Relaxed structures from a DFT study of gaseous InH2(OH); name: dihydrido(hydroxo)indium

They can include metastable forms and fragments. An ion may have rearranged or come apart. Learned potentials proposed many of the starting structures.

The neutral form of InH2(OH) (3 H, 1 In and 1 O atoms, singlet), relaxed in ωB97X-D3(BJ):
5
pbc="F F F"
In 0.174 0.539 -0.265
H 0.409 0.858 -1.92
H 0.317 1.506 1.139
O -0.379 -1.345 0.06
H -0.52 -1.558 0.985

The cation of InH2(OH) (3 H, 1 In and 1 O atoms, charge +1, doublet), relaxed in ωB97X-D3(BJ):
5
pbc="F F F"
In 0.522 0.862 -0.215
H 0.849 0.475 -1.799
H 0.394 1.52 1.307
O -0.921 -0.968 0.191
H -0.844 -1.89 0.516

The anion of InH2(OH) (3 H, 1 In and 1 O atoms, charge -1, doublet), relaxed in ωB97X-D3(BJ):
5
pbc="F F F"
In -0.288 0.664 -0.297
H 0.598 0.882 -1.829
H 0.527 1.414 1.122
O -0.285 -1.404 0.047
H -0.552 -1.556 0.957
